Relaxed surfaces of LaCo2As2 (I4/mmm)

Miller indices refer to the conventional cell with roughly a = 4.1 Å, c = 10.3 Å. A slab's termination, or an adsorbate's site, needn't be the most stable one. Unless it was free, the lattice is the bulk crystal's, which may come from another functional.

A (103) slab (8 As, 8 Co and 4 La atoms, net moment 10.7 μB), relaxed in r2SCAN:
20
Lattice="4.075 0 0 -2.0375 8.0218 0 0 0 24.8763" pbc="T T F"
As 0 6.959 7.972
Co 2.037 1.231 8.355
As 0 2.402 8.544
La 2.037 4.818 8.575
Co 0 0.005 8.98
Co 0 6.597 10.324
As 0 4.281 10.898
As 2.037 7.277 11.231
La 2.037 1.814 11.252
Co 2.037 5.005 11.751
Co 0 3.535 13.125
As 0 1.263 13.645
La 0 6.726 13.624
As 2.037 4.259 13.978
Co 2.037 1.943 14.553
Co 0 0.513 15.896
La 0 3.722 16.301
As 2.037 6.138 16.333
Co 0 7.309 16.521
As 2.037 1.581 16.904

A (001) slab (8 As, 8 Co and 4 La atoms, net moment 10.2 μB), relaxed in r2SCAN:
20
Lattice="4.075 0 0 0 8.15 0 0 0 26.0297" pbc="T T F"
La 0 0 8.249
As 2.037 2.027 9.185
As 2.037 6.123 9.185
Co 2.037 4.075 10.347
Co 2.037 0 10.441
Co 0 2.066 10.405
Co 0 6.084 10.405
As 0 0 11.548
As 0 4.075 11.619
La 2.037 2.029 13.015
La 2.037 6.121 13.015
As 0 4.075 14.41
As 0 0 14.481
Co 2.037 0 15.589
Co 0 2.066 15.624
Co 0 6.084 15.624
Co 2.037 4.075 15.683
As 2.037 2.027 16.845
As 2.037 6.123 16.845
La 0 0 17.781

A (105) slab (24 As, 24 Co and 12 La atoms, net moment 18.2 μB), relaxed in r2SCAN:
60
Lattice="8.15 0 0 -2.0375 11.4355 0 0 0 26.747" pbc="T T F"
La 0.002 0.15 8.028
As 2.02 2.312 7.975
As 6.056 2.251 7.975
Co 6.114 4.446 8.686
Co 2.06 4.457 8.779
Co -0.04 2.931 9.082
Co 4.039 2.927 9.128
As 0.004 5.436 9.14
As 4.073 5.474 9.157
La 2.039 7.798 9.809
La 6.113 7.791 9.848
As -0.009 10.182 9.853
As 4.087 10.174 9.855
Co 2.047 1.17 10.041
Co 6.09 1.153 10.042
Co 2.041 10.791 10.92
Co 6.114 10.783 10.942
As -0.011 1.677 11.11
As 4.069 1.687 11.16
La 2.031 4.163 11.624
La 6.11 4.159 11.631
As 0.002 6.648 11.904
As 4.072 6.636 11.904
Co 0.006 8.993 11.912
Co 4.069 8.989 11.912
Co 2.037 7.183 12.876
Co 6.113 7.169 12.893
As 2.039 9.526 12.922
As 6.111 9.519 12.918
La 2.037 0.543 13.372
La 6.113 0.546 13.375
As 0.001 3.006 13.829
As 4.074 2.999 13.825
Co 4.075 5.342 13.871
Co -0.001 5.356 13.854
Co 2.043 3.536 14.835
Co 6.106 3.532 14.835
As 2.04 5.889 14.843
As 6.11 5.877 14.843
La 0.003 8.366 15.116
La 4.082 8.362 15.123
As 2.044 10.839 15.587
As 6.123 10.849 15.637
Co -0.002 1.742 15.805
Co 4.071 1.734 15.827
Co 0.023 11.372 16.705
Co 4.066 11.355 16.706
As 6.121 2.343 16.893
As 2.025 2.351 16.892
La -0.001 4.734 16.899
La 4.074 4.727 16.938
As 2.04 7.051 17.59
As 6.108 7.089 17.607
Co 2.073 9.598 17.619
Co 6.153 9.594 17.665
Co 4.052 8.068 17.968
Co -0.002 8.079 18.061
La -0.002 0.94 18.719
As 4.092 10.213 18.772
As 0.057 10.274 18.772

A (102) slab (14 As, 14 Co and 7 La atoms, net moment 13.7 μB), relaxed in r2SCAN:
35
Lattice="4.075 0 0 0 13.2049 0 0 0 26.6565" pbc="T T F"
As 0 5.262 7.879
La 2.037 2.922 8.745
Co 2.037 5.736 8.744
As 0 0.496 9.097
As 2.037 10.188 9.09
Co 2.037 12.522 9.121
La 0 8.054 9.875
Co 0 11.372 9.877
Co 0 4.841 10.227
As 2.037 5.695 10.971
As 0 2.672 11.159
Co 2.037 10.213 11.453
La 2.037 0.356 11.914
Co 2.037 3.559 11.884
As 0 11.065 12.226
As 2.037 8.087 12.443
Co 0 8.928 13.16
La 0 5.66 13.328
Co 0 2.391 13.496
As 2.037 3.232 14.213
As 0 0.254 14.43
La 2.037 10.964 14.742
Co 2.037 7.761 14.772
Co 2.037 1.106 15.204
As 0 8.647 15.497
As 2.037 5.624 15.685
Co 0 6.478 16.429
La 0 3.266 16.782
Co 0 13.152 16.779
Co 2.037 12.003 17.536
As 2.037 1.132 17.567
As 0 10.823 17.56
Co 2.037 5.583 17.913
La 2.037 8.397 17.911
As 0 6.057 18.778
